Relaxed structures from a DFT study of O on Si's site at the stacking fault (4,1) on (0001) in SiC (P63mc); 4H polytype

They can include metastable forms, forms that only their symmetry keeps from distorting, and reference structures, such as a clean host or a free molecule. Many lattices were held, and may come from another functional. Learned potentials proposed many of the starting structures, and made any amorphous part.

A periodic cell with the fault and a point defect at one site (108 C, 1 O and 107 Si atoms), relaxed in r2SCAN:
216
Lattice="9.2277 -5.3276 0 0 10.6552 0 0 0 22.6585" pbc="T T T"
Si 9.227 -5.32 -0.001
Si 7.689 -2.67 0.002
Si 0.005 5.331 0.002
Si 3.069 5.325 -0.001
Si 6.143 5.318 0.002
Si 1.542 8.005 0.002
C 1.36 2.766 1.828
C 9.22 -5.317 1.894
C 4.602 -2.654 1.892
C 7.662 -2.68 1.897
C 6.178 -0.015 1.891
C 3.174 0.106 1.876
C 4.571 2.526 1.877
C 7.675 2.67 1.892
C 3.063 5.33 1.894
C 6.112 5.282 1.896
C 0 5.359 1.897
C 1.558 8.049 1.896
O 3.348 1.619 2.359
Si 9.218 -3.549 2.528
Si 4.651 -0.881 2.527
Si 7.705 -0.897 2.518
Si 1.561 -0.802 2.528
Si 6.164 1.74 2.527
Si 1.531 4.447 2.528
Si 4.55 4.377 2.528
Si 7.679 4.439 2.52
Si 0.004 7.136 2.52
Si 3.071 7.114 2.521
Si 6.126 7.084 2.519
C 9.215 -3.55 4.413
C 1.541 -0.872 4.407
C 4.618 -0.886 4.407
C 7.691 -0.889 4.407
C 6.152 1.771 4.407
C 1.53 4.45 4.413
C 4.601 4.429 4.407
C 7.683 4.441 4.406
C -0.001 7.115 4.405
C 3.071 7.109 4.406
C 6.142 7.099 4.405
C 3.073 1.778 4.621
Si 3.076 -1.769 5.037
Si 6.153 -1.778 5.038
Si 9.225 -1.775 5.042
Si 1.519 0.893 5.044
Si 4.622 0.883 5.049
Si 7.693 0.889 5.038
Si 6.146 3.548 5.037
Si 3.062 3.565 5.044
Si 9.226 3.56 5.035
Si 1.533 6.223 5.04
Si 4.606 6.213 5.034
Si 7.68 6.217 5.04
C 3.074 -1.772 6.931
C 6.15 -1.777 6.931
C 9.224 -1.774 6.935
C 1.524 0.887 6.947
C 4.622 0.883 6.948
C 7.69 0.89 6.931
C 3.069 3.563 6.947
C 6.147 3.551 6.931
C 9.225 3.555 6.929
C 1.534 6.221 6.932
C 4.609 6.216 6.928
C 7.682 6.216 6.932
Si 9.219 -3.55 7.562
Si 4.614 -0.89 7.561
Si 7.687 -0.886 7.556
Si 3.073 1.777 7.551
Si 6.153 1.776 7.561
Si 9.225 1.78 7.555
Si 1.532 4.446 7.561
Si 4.61 4.443 7.559
Si 7.686 4.441 7.555
Si 3.073 7.106 7.555
Si 6.147 7.103 7.556
Si 1.533 9.768 7.559
C 9.222 -3.549 9.448
C 1.535 -0.887 9.446
C 4.611 -0.889 9.447
C 7.686 -0.886 9.444
C 3.073 1.777 9.443
C 6.151 1.778 9.447
C 9.225 1.779 9.443
C 1.533 4.443 9.447
C 4.612 4.441 9.445
C 7.687 4.441 9.443
C 3.073 7.105 9.443
C 6.148 7.104 9.443
Si 9.225 -5.326 10.07
Si 7.685 -2.662 10.071
Si 3.073 0.002 10.07
Si 6.149 0.002 10.071
Si 9.223 0.003 10.071
Si 1.536 2.665 10.07
Si 4.611 2.665 10.07
Si 7.688 2.666 10.071
Si 3.073 5.329 10.07
Si 6.149 5.329 10.07
Si 1.535 7.993 10.07
Si 4.611 7.991 10.071
C 9.225 -5.326 11.958
C 7.686 -2.662 11.958
C 3.074 0.001 11.958
C 6.149 0.001 11.958
C 9.224 0.002 11.959
C 1.535 2.666 11.958
C 4.611 2.665 11.958
C 7.688 2.666 11.959
C 3.073 5.329 11.958
C 6.149 5.329 11.958
C 1.535 7.993 11.958
C 4.611 7.992 11.959
Si 7.687 -4.438 12.583
Si 3.073 -1.775 12.583
Si 6.149 -1.775 12.583
Si 9.225 -1.774 12.582
Si 1.536 0.89 12.582
Si 4.612 0.889 12.583
Si 7.687 0.89 12.583
Si 3.073 3.553 12.582
Si 6.149 3.553 12.583
Si 9.225 3.553 12.583
Si 1.535 6.217 12.583
Si 4.611 6.216 12.583
C 7.687 -4.438 14.47
C 3.073 -1.775 14.47
C 6.149 -1.775 14.47
C 9.225 -1.774 14.469
C 1.535 0.889 14.469
C 4.612 0.889 14.47
C 7.687 0.89 14.47
C 3.073 3.553 14.47
C 6.15 3.553 14.47
C 9.225 3.553 14.47
C 1.535 6.218 14.47
C 4.611 6.217 14.47
Si 6.149 -3.551 15.1
Si 9.225 -3.55 15.099
Si 1.536 -0.887 15.1
Si 4.612 -0.887 15.1
Si 7.687 -0.886 15.1
Si 3.074 1.777 15.099
Si 6.15 1.777 15.1
Si 9.225 1.778 15.1
Si 1.535 4.442 15.099
Si 4.612 4.441 15.1
Si 7.687 4.441 15.1
Si 3.074 7.105 15.1
C 9.224 -3.55 16.991
C 1.536 -0.887 16.992
C 4.612 -0.887 16.993
C 7.688 -0.887 16.992
C 3.074 1.777 16.99
C 6.15 1.777 16.993
C 9.225 1.779 16.993
C 1.535 4.442 16.991
C 4.612 4.441 16.992
C 7.687 4.44 16.993
C 3.074 7.105 16.993
C 6.149 7.104 16.993
Si 3.074 -1.775 17.622
Si 6.151 -1.776 17.622
Si 9.226 -1.775 17.62
Si 1.535 0.889 17.618
Si 4.612 0.889 17.62
Si 7.689 0.888 17.622
Si 3.073 3.554 17.618
Si 6.15 3.553 17.622
Si 9.226 3.554 17.623
Si 1.535 6.219 17.621
Si 4.611 6.216 17.623
Si 7.686 6.216 17.621
C 3.075 -1.774 19.516
C 6.153 -1.777 19.515
C 1.534 0.889 19.508
C 4.611 0.889 19.512
C 7.691 0.888 19.515
C 0 3.552 19.511
C 3.073 3.555 19.508
C 6.15 3.552 19.516
C 1.536 6.22 19.512
C 4.611 6.214 19.518
C 7.685 6.215 19.512
C 0 8.883 19.518
Si 9.223 -3.553 20.133
Si 1.539 -0.883 20.14
Si 4.616 -0.888 20.134
Si 7.692 -0.889 20.14
Si 3.069 1.78 20.124
Si 6.153 1.774 20.135
Si 1.536 4.445 20.134
Si 4.61 4.437 20.14
Si 7.688 4.442 20.141
Si 0 7.107 20.142
Si 3.073 7.104 20.141
Si 6.149 7.102 20.142
C 9.22 -3.555 22.012
C 1.545 -0.877 22.033
C 4.62 -0.886 22.019
C 7.696 -0.891 22.028
C 3.061 1.784 22.01
C 6.153 1.77 22.02
C 1.538 4.449 22.012
C 4.608 4.429 22.033
C 7.688 4.441 22.029
C 0.002 7.111 22.032
C 3.074 7.105 22.029
C 6.147 7.099 22.031
Si 3.091 0.025 22.631
Si 4.6 2.639 22.632
Si 4.61 -2.661 22.656
Si 6.161 -0.005 22.654
Si 1.521 2.674 22.655
Si 7.686 2.666 22.656

A periodic cell with the fault and a point defect at one site (108 C, 1 O and 107 Si atoms), relaxed in r2SCAN:
216
Lattice="9.2277 -5.3276 0 0 10.6552 0 0 0 22.6585" pbc="T T T"
Si 9.226 -5.311 0.01
Si 7.691 -2.65 0.004
Si 4.61 -2.642 0.009
Si 6.155 0.016 0.01
Si 1.53 2.692 0
Si 4.622 2.691 0
Si 7.689 2.677 0.004
Si 0.004 5.346 0.001
Si 6.149 5.346 0.001
Si 1.542 8.013 0.009
Si 3.076 0.068 0.067
C 1.362 2.769 1.828
C 4.789 2.769 1.829
C 9.222 -5.322 1.904
C 7.674 -2.656 1.897
C 4.606 -2.645 1.901
C 6.158 0.006 1.904
C 7.705 2.672 1.897
C 3.076 5.347 1.889
C -0.001 5.353 1.893
C 6.153 5.353 1.893
C 1.547 8.01 1.901
C 3.076 0.042 2.04
Si 9.217 -3.552 2.523
Si 6.146 -3.539 2.522
Si 7.699 -0.884 2.518
Si 6.163 1.776 2.523
Si 7.681 4.444 2.518
Si 1.544 4.454 2.512
Si 4.608 4.454 2.512
Si 0.007 7.116 2.522
Si 3.076 7.114 2.521
Si 4.64 -0.884 2.555
Si 1.512 9.771 2.555
O 3.076 1.475 2.744
C 3.076 1.648 4.335
C 9.223 -3.571 4.408
C 4.631 -0.924 4.427
C 7.694 -0.906 4.408
C 6.157 1.757 4.407
C 1.539 4.42 4.394
C 4.613 4.42 4.394
C 7.686 4.422 4.407
C 0.002 7.084 4.41
C 3.076 7.088 4.407
C 6.151 7.083 4.41
C 1.521 9.731 4.427
Si 6.165 -1.804 5.048
Si 1.513 0.843 5.031
Si 4.639 0.843 5.031
Si 7.694 0.867 5.038
Si 0.003 3.532 5.032
Si 3.076 3.503 4.956
Si 6.149 3.532 5.032
Si 9.215 3.524 5.048
Si 1.542 6.195 5.036
Si 4.61 6.195 5.036
Si 7.686 6.195 5.038
Si 3.076 8.857 5.045
C 6.156 -1.797 6.937
C 1.539 0.869 6.923
C 4.614 0.869 6.923
C 7.691 0.869 6.931
C 0 3.533 6.925
C 3.076 3.507 6.879
C 6.153 3.534 6.925
C 9.224 3.531 6.937
C 1.541 6.195 6.928
C 4.612 6.195 6.928
C 7.689 6.197 6.931
C 3.076 8.86 6.935
Si 3.076 1.752 7.545
Si 1.543 4.413 7.535
Si 4.609 4.413 7.535
Si 4.616 -0.908 7.555
Si 7.693 -0.906 7.556
Si -0.001 1.759 7.552
Si 6.153 1.76 7.552
Si 7.688 4.422 7.556
Si 0.001 7.082 7.557
Si 3.076 7.084 7.556
Si 6.151 7.083 7.557
Si 1.537 9.748 7.555
C 4.615 -0.9 9.442
C 7.692 -0.902 9.443
C 0.001 1.762 9.439
C 3.076 1.762 9.434
C 6.152 1.762 9.439
C 1.544 4.422 9.429
C 4.609 4.422 9.429
C 7.688 4.426 9.443
C 0.002 7.089 9.443
C 3.076 7.09 9.442
C 6.151 7.089 9.443
C 1.537 9.755 9.442
Si 7.69 -2.677 10.069
Si 3.076 -0.012 10.067
Si 6.154 -0.012 10.068
Si 1.54 2.65 10.064
Si 4.613 2.65 10.064
Si 7.69 2.65 10.069
Si 0.004 5.313 10.065
Si 3.076 5.314 10.064
Si 6.148 5.313 10.065
Si 9.227 5.315 10.069
Si 1.539 7.979 10.069
Si 4.614 7.979 10.069
C 7.69 -2.671 11.957
C 3.076 -0.006 11.955
C 6.153 -0.007 11.956
C 1.539 2.657 11.954
C 4.614 2.657 11.954
C 7.69 2.657 11.957
C 0.003 5.319 11.954
C 3.076 5.32 11.954
C 6.15 5.319 11.954
C 1.539 7.985 11.957
C 4.614 7.985 11.957
C 0 10.649 11.957
Si 6.152 -1.781 12.583
Si 1.538 0.882 12.582
Si 4.615 0.882 12.582
Si 7.692 0.881 12.582
Si 0.001 3.545 12.582
Si 3.076 3.546 12.581
Si 6.152 3.545 12.582
Si 1.539 6.21 12.582
Si 4.614 6.21 12.582
Si 7.689 6.209 12.582
Si 0.001 8.874 12.583
Si 3.076 8.875 12.583
C 7.689 -4.44 14.471
C 3.076 -1.775 14.471
C 6.152 -1.775 14.471
C 1.539 0.888 14.47
C 4.614 0.888 14.47
C 7.691 0.888 14.471
C 0 3.551 14.47
C 3.076 3.552 14.47
C 6.152 3.551 14.47
C 1.539 6.216 14.47
C 4.614 6.216 14.47
C 0.001 8.88 14.471
Si 6.152 -3.55 15.103
Si 1.539 -0.886 15.104
Si 4.614 -0.886 15.104
Si 7.69 -0.887 15.103
Si 0 1.777 15.103
Si 3.076 1.777 15.102
Si 6.152 1.777 15.103
Si 1.538 4.441 15.102
Si 4.614 4.441 15.102
Si 7.691 4.44 15.103
Si 0.001 7.106 15.103
Si 3.076 7.106 15.103
C 6.152 -3.542 16.996
C 1.54 -0.88 16.997
C 4.613 -0.88 16.997
C 7.689 -0.881 16.996
C 0.001 1.782 16.996
C 3.076 1.782 16.995
C 6.152 1.782 16.996
C 1.538 4.447 16.994
C 4.615 4.447 16.995
C 7.691 4.446 16.996
C 0.001 7.113 16.996
C 3.076 7.113 16.995
Si 7.689 -4.432 17.626
Si 3.076 -1.766 17.631
Si 6.15 -1.766 17.631
Si 1.539 0.896 17.628
Si 4.614 0.896 17.628
Si 7.692 0.896 17.626
Si 0 3.559 17.626
Si 3.076 3.559 17.624
Si 6.153 3.559 17.626
Si 1.539 6.225 17.624
Si 4.614 6.225 17.624
Si 0.003 8.89 17.631
C 7.686 -4.427 19.517
C 3.076 -1.759 19.527
C 6.147 -1.758 19.529
C 1.54 0.902 19.523
C 4.613 0.902 19.523
C 7.694 0.901 19.517
C 0 3.564 19.518
C 3.076 3.564 19.517
C 6.153 3.564 19.518
C 1.539 6.232 19.515
C 4.613 6.231 19.515
C 0.006 8.898 19.529
Si 6.149 -3.536 20.146
Si 9.225 -3.541 20.142
Si 7.691 -0.874 20.147
Si 3.076 1.791 20.147
Si 6.155 1.787 20.142
Si 1.539 4.456 20.138
Si 4.614 4.456 20.138
Si 7.689 4.454 20.147
Si 0.003 7.119 20.146
Si 3.076 7.118 20.145
Si 1.546 -0.867 20.163
Si 4.607 -0.867 20.163
C 6.148 -3.531 22.031
C 9.224 -3.542 22.022
C 7.692 -0.872 22.033
C 3.076 1.808 22.048
C 6.156 1.785 22.022
C 1.54 4.465 22.017
C 4.612 4.465 22.018
C 7.688 4.455 22.033
C 0.004 7.125 22.031
C 3.076 7.125 22.032
C 1.553 -0.856 22.065
C 4.6 -0.856 22.065
Si 3.076 5.345 22.654

A periodic cell with the fault and a point defect at one site (108 C, 1 O and 107 Si atoms), relaxed in r2SCAN:
216
Lattice="9.2277 -5.3276 0 0 10.6552 0 0 0 22.6585" pbc="T T T"
Si 4.606 -2.653 0.002
Si 6.15 0.005 -0.001
Si 7.687 2.655 0.002
Si 0.006 5.315 0.002
Si 3.08 5.323 -0.001
Si 6.143 5.329 0.002
C 4.789 2.764 1.827
C 7.701 -2.66 1.892
C 4.591 -2.609 1.896
C 6.157 0.008 1.894
C 2.975 0.103 1.877
C 1.577 2.524 1.877
C 7.714 2.646 1.897
C 0.037 5.279 1.896
C 3.085 5.327 1.894
C 9.197 5.31 1.891
C 6.149 5.357 1.897
C 1.547 7.999 1.892
O 2.8 1.616 2.362
Si 9.212 -3.59 2.528
Si 6.144 -3.522 2.519
Si 7.698 -0.891 2.521
Si 4.588 -0.804 2.528
Si 6.158 1.776 2.528
Si 1.598 4.375 2.528
Si 4.617 4.444 2.528
Si 7.671 4.428 2.519
Si 0.023 7.081 2.519
Si 3.078 7.111 2.521
Si 1.497 9.772 2.527
C 9.224 -3.559 4.408
C 6.15 -3.543 4.405
C 4.608 -0.875 4.407
C 7.694 -0.889 4.406
C 6.162 1.775 4.413
C 1.547 4.427 4.407
C 4.619 4.448 4.413
C 7.685 4.436 4.407
C 0.007 7.097 4.405
C 3.078 7.107 4.406
C 1.531 9.767 4.408
C 3.075 1.775 4.62
Si 3.072 -1.771 5.037
Si 6.151 -1.77 5.035
Si 1.526 0.881 5.05
Si 4.629 0.891 5.043
Si 7.696 0.887 5.04
Si 0.003 3.546 5.037
Si 9.224 3.547 5.038
Si 3.086 3.563 5.044
Si 6.151 3.551 5.042
Si 1.543 6.211 5.034
Si 4.616 6.221 5.04
Si 7.684 6.214 5.038
C 3.075 -1.774 6.931
C 6.152 -1.775 6.928
C 1.527 0.881 6.948
C 4.624 0.885 6.947
C 7.694 0.886 6.932
C 0.001 3.549 6.931
C 9.226 3.549 6.931
C 3.079 3.561 6.947
C 6.152 3.551 6.935
C 1.539 6.214 6.928
C 4.615 6.219 6.932
C 7.686 6.215 6.931
Si 6.151 -3.55 7.555
Si 9.223 -3.554 7.561
Si 4.615 -0.889 7.559
Si 7.691 -0.889 7.555
Si 3.076 1.775 7.551
Si 6.157 1.776 7.561
Si 1.538 4.441 7.559
Si 4.617 4.444 7.561
Si 7.689 4.439 7.556
Si 0.002 7.101 7.555
Si 3.076 7.104 7.555
Si 1.535 9.764 7.561
C 6.152 -3.551 9.443
C 9.225 -3.551 9.447
C 4.614 -0.89 9.445
C 7.689 -0.889 9.443
C 3.076 1.775 9.443
C 6.154 1.776 9.447
C 1.537 4.439 9.446
C 4.615 4.44 9.447
C 7.69 4.44 9.444
C 0.001 7.103 9.443
C 3.075 7.103 9.443
C 1.538 9.764 9.447
Si 7.689 -2.664 10.071
Si 0 -0.001 10.071
Si 3.076 0 10.07
Si 6.152 0 10.07
Si 1.538 2.663 10.07
Si 4.613 2.663 10.07
Si 7.691 2.664 10.07
Si -0.001 5.327 10.07
Si 3.076 5.327 10.07
Si 6.153 5.328 10.071
Si 1.538 7.99 10.071
Si 4.613 7.99 10.07
C 7.689 -2.664 11.958
C 0 -0.001 11.958
C 3.076 -0.001 11.958
C 6.152 -0.001 11.957
C 1.537 2.663 11.958
C 4.614 2.663 11.958
C 7.69 2.664 11.958
C -0.001 5.327 11.958
C 3.075 5.327 11.957
C 6.152 5.327 11.958
C 1.538 7.99 11.958
C 4.614 7.99 11.958
Si 7.689 -4.44 12.583
Si 6.151 -1.776 12.583
Si 1.538 0.887 12.583
Si 4.614 0.887 12.582
Si 7.69 0.887 12.583
Si -0.001 3.551 12.583
Si 3.075 3.551 12.582
Si 6.151 3.551 12.582
Si 1.538 6.215 12.583
Si 4.613 6.215 12.583
Si 0 8.879 12.583
Si 3.076 8.878 12.582
C 7.689 -4.44 14.47
C 6.151 -1.777 14.47
C 9.227 -1.777 14.47
C 1.537 0.887 14.47
C 4.614 0.887 14.469
C 7.689 0.887 14.47
C 3.075 3.551 14.469
C 6.151 3.551 14.469
C 1.537 6.214 14.47
C 4.613 6.215 14.47
C 0 8.878 14.47
C 3.075 8.878 14.47
Si 6.151 -3.552 15.1
Si 9.227 -3.553 15.1
Si 4.613 -0.889 15.1
Si 7.689 -0.889 15.1
Si 3.075 1.775 15.098
Si 6.152 1.775 15.099
Si 1.537 4.439 15.1
Si 4.613 4.439 15.099
Si 7.689 4.439 15.1
Si 0 7.102 15.1
Si 3.075 7.102 15.1
Si 1.537 9.766 15.1
C 6.151 -3.552 16.992
C 9.226 -3.553 16.993
C 4.613 -0.89 16.992
C 7.688 -0.89 16.993
C 3.075 1.775 16.99
C 6.152 1.775 16.991
C 1.536 4.439 16.992
C 4.613 4.44 16.991
C 7.688 4.439 16.992
C 0 7.102 16.992
C 3.074 7.103 16.993
C 1.536 9.766 16.993
Si 6.15 -1.776 17.623
Si 9.226 -1.777 17.622
Si 1.537 0.887 17.619
Si 4.614 0.886 17.617
Si 7.69 0.886 17.621
Si 9.225 3.55 17.622
Si 3.075 3.552 17.618
Si 6.15 3.551 17.62
Si 1.537 6.214 17.623
Si 4.613 6.216 17.621
Si 7.687 6.214 17.622
Si 3.075 8.878 17.622
C 6.149 -1.775 19.518
C 9.226 -1.779 19.516
C 1.537 0.887 19.512
C 4.614 0.886 19.508
C 7.691 0.885 19.512
C 6.149 3.55 19.511
C 9.223 3.548 19.515
C 3.075 3.552 19.508
C 1.538 6.212 19.518
C 4.613 6.218 19.512
C 7.685 6.213 19.515
C 3.073 8.879 19.516
Si 9.223 -3.556 20.135
Si 4.61 -0.885 20.14
Si 7.689 -0.888 20.141
Si 3.08 1.778 20.124
Si 6.154 1.772 20.133
Si 1.539 4.434 20.14
Si 4.612 4.442 20.133
Si 7.684 4.436 20.14
Si -0.001 7.099 20.142
Si 3.076 7.102 20.141
Si 6.148 7.104 20.142
Si 1.532 9.765 20.134
C 9.223 -3.56 22.02
C 6.147 -3.547 22.031
C 4.604 -0.879 22.033
C 7.689 -0.889 22.029
C 3.088 1.782 22.01
C 6.156 1.77 22.012
C 1.541 4.426 22.033
C 4.611 4.446 22.012
C 7.68 4.434 22.028
C 0.002 7.096 22.031
C 3.075 7.102 22.029
C 1.529 9.767 22.02
Si 3.058 0.023 22.632
Si 1.549 2.636 22.632
Si 7.69 -2.664 22.656
Si 4.628 2.671 22.655
Si 9.215 5.32 22.654
Si 1.538 7.991 22.656

A periodic cell with the fault and a point defect at one site (108 C, 1 O and 107 Si atoms), relaxed in r2SCAN:
216
Lattice="9.2277 -5.3276 0 0 10.6552 0 0 0 22.6585" pbc="T T T"
Si 4.61 -2.661 0.005
Si 7.692 -2.696 0.013
Si 3.075 0.021 0.015
Si 6.149 -0.009 0.004
Si 1.559 2.663 0.011
Si 4.622 2.668 0.003
Si 7.695 2.653 0.01
Si 0.001 5.321 0.004
Si 3.074 5.339 0.004
Si 6.166 5.339 0.012
Si 1.514 8.001 0.015
C 4.616 -2.664 1.897
C 7.692 -2.666 1.897
C 3.081 0.002 1.9
C 6.153 -0.003 1.896
C 1.547 2.67 1.897
C 4.616 2.664 1.897
C 7.689 2.655 1.896
C 0.002 5.327 1.897
C 3.078 5.331 1.896
C 6.151 5.328 1.897
C 1.538 7.991 1.899
C 0.015 -0.006 2.053
Si 6.156 -3.554 2.524
Si 1.554 -0.894 2.528
Si 4.618 -0.89 2.522
Si 7.692 -0.889 2.519
Si 0.008 1.783 2.505
Si 3.079 1.778 2.525
Si 6.152 1.773 2.521
Si 1.541 4.443 2.521
Si 4.615 4.44 2.519
Si 7.687 4.432 2.498
Si -0.001 7.103 2.524
Si 3.079 7.103 2.521
C 6.154 -3.552 4.408
C 1.55 -0.893 4.42
C 4.618 -0.889 4.409
C 7.692 -0.888 4.407
C 0.004 1.78 4.408
C 3.079 1.776 4.41
C 6.153 1.774 4.408
C 1.541 4.441 4.408
C 4.615 4.439 4.407
C 7.69 4.436 4.405
C 0.002 7.103 4.409
C 3.079 7.103 4.408
Si 7.694 -4.442 5.033
Si 3.084 -1.779 5.046
Si 6.156 -1.777 5.039
Si 1.54 0.887 5.038
Si 4.616 0.887 5.04
Si 7.691 0.888 5.039
Si 6.152 3.55 5.038
Si 0.003 3.554 5.039
Si 3.078 3.552 5.039
Si 1.541 6.216 5.04
Si 4.617 6.214 5.039
Si 0.002 8.88 5.037
C 7.692 -4.44 6.929
C 3.08 -1.777 6.937
C 6.154 -1.776 6.932
C 1.539 0.888 6.932
C 4.615 0.887 6.933
C 7.691 0.888 6.932
C 0.002 3.553 6.933
C 3.077 3.552 6.932
C 6.153 3.551 6.932
C 1.54 6.216 6.933
C 4.615 6.215 6.932
C 0.001 8.879 6.931
Si 6.154 -3.552 7.554
Si 1.54 -0.888 7.555
Si 4.616 -0.888 7.558
Si 7.691 -0.888 7.556
Si 0.001 1.776 7.555
Si 3.077 1.776 7.556
Si 6.153 1.776 7.556
Si 1.539 4.44 7.556
Si 4.615 4.439 7.556
Si 7.691 4.44 7.554
Si 0.001 7.104 7.555
Si 3.078 7.103 7.558
C 6.153 -3.552 9.442
C 1.539 -0.888 9.443
C 4.615 -0.887 9.444
C 7.69 -0.887 9.444
C 0 1.776 9.443
C 3.076 1.776 9.443
C 6.152 1.776 9.443
C 1.538 4.44 9.444
C 4.614 4.44 9.443
C 7.69 4.44 9.443
C 0 7.104 9.443
C 3.077 7.103 9.444
Si 4.615 -2.664 10.069
Si 7.69 -2.663 10.069
Si 0 0.001 10.069
Si 3.076 0 10.069
Si 6.153 0.001 10.07
Si 1.538 2.664 10.069
Si 4.614 2.664 10.069
Si 7.69 2.665 10.069
Si 0 5.328 10.069
Si 3.076 5.328 10.07
Si 6.152 5.328 10.069
Si 1.538 7.992 10.069
C 4.614 -2.663 11.958
C 7.689 -2.663 11.957
C -0.001 0.001 11.957
C 3.076 0.001 11.957
C 6.152 0.001 11.958
C 1.537 2.664 11.957
C 4.613 2.664 11.957
C 7.689 2.665 11.957
C 0 5.329 11.957
C 3.075 5.328 11.958
C 6.151 5.328 11.957
C 1.538 7.992 11.957
Si 7.689 -4.439 12.582
Si 3.075 -1.775 12.582
Si 6.151 -1.775 12.583
Si 1.537 0.889 12.582
Si 4.613 0.889 12.582
Si 7.689 0.889 12.582
Si -0.001 3.553 12.582
Si 3.075 3.552 12.582
Si 6.151 3.552 12.582
Si 1.538 6.217 12.583
Si 4.613 6.216 12.583
Si -0.001 8.88 12.582
C 7.688 -4.439 14.469
C 3.075 -1.775 14.47
C 6.15 -1.775 14.47
C 9.226 -1.774 14.47
C 1.537 0.889 14.469
C 4.613 0.888 14.47
C 7.689 0.889 14.47
C 3.075 3.553 14.469
C 6.15 3.553 14.47
C 9.226 3.552 14.47
C 1.537 6.217 14.471
C 4.612 6.217 14.47
Si 6.15 -3.551 15.101
Si 9.226 -3.55 15.098
Si 1.537 -0.887 15.099
Si 4.612 -0.887 15.101
Si 7.688 -0.887 15.1
Si 3.075 1.777 15.099
Si 6.151 1.776 15.1
Si 9.226 1.776 15.101
Si 1.537 4.441 15.1
Si 4.612 4.441 15.1
Si 7.688 4.441 15.099
Si 3.074 7.105 15.102
C 6.149 -3.55 16.993
C 9.225 -3.55 16.99
C 1.535 -0.887 16.991
C 4.611 -0.887 16.995
C 7.686 -0.887 16.993
C 3.075 1.778 16.992
C 6.15 1.775 16.992
C 9.226 1.777 16.994
C 1.537 4.441 16.993
C 4.61 4.442 16.992
C 7.686 4.44 16.991
C 3.073 7.106 16.996
Si 7.687 -4.438 17.62
Si 3.072 -1.773 17.625
Si 6.149 -1.775 17.625
Si 9.226 -1.773 17.619
Si 1.537 0.89 17.616
Si 4.612 0.889 17.624
Si 7.688 0.889 17.625
Si 3.074 3.554 17.623
Si 6.147 3.551 17.619
Si 9.225 3.553 17.619
Si 1.536 6.217 17.624
Si 4.611 6.218 17.625
C 7.688 -4.439 19.512
C 3.068 -1.771 19.524
C 6.148 -1.775 19.519
C 9.226 -1.773 19.511
C 1.54 0.891 19.507
C 4.612 0.888 19.517
C 7.688 0.888 19.519
C 3.074 3.554 19.517
C 6.144 3.55 19.507
C 9.225 3.552 19.512
C 1.535 6.217 19.518
C 4.61 6.219 19.519
Si 6.151 -3.551 20.143
Si 1.524 -0.877 20.126
Si 4.609 -0.885 20.143
Si 7.689 -0.891 20.143
Si 0.001 1.767 20.124
Si 3.077 1.779 20.141
Si 6.15 1.777 20.143
Si 9.225 1.776 20.143
Si 1.536 4.44 20.143
Si 4.613 4.442 20.143
Si 7.691 4.442 20.13
Si 3.07 7.107 20.144
C 6.148 -3.551 22.03
C 4.6 -0.888 22.03
C 7.692 -0.902 22.03
C 1.501 -0.844 22.033
C 3.085 1.782 22.029
C 6.15 1.765 22.03
C 9.226 1.772 22.03
C 0.031 1.87 21.98
C 1.542 4.444 22.03
C 4.613 4.447 22.03
C 7.577 4.359 21.974
C 3.063 7.124 22.031
O 0.268 -0.105 22.52
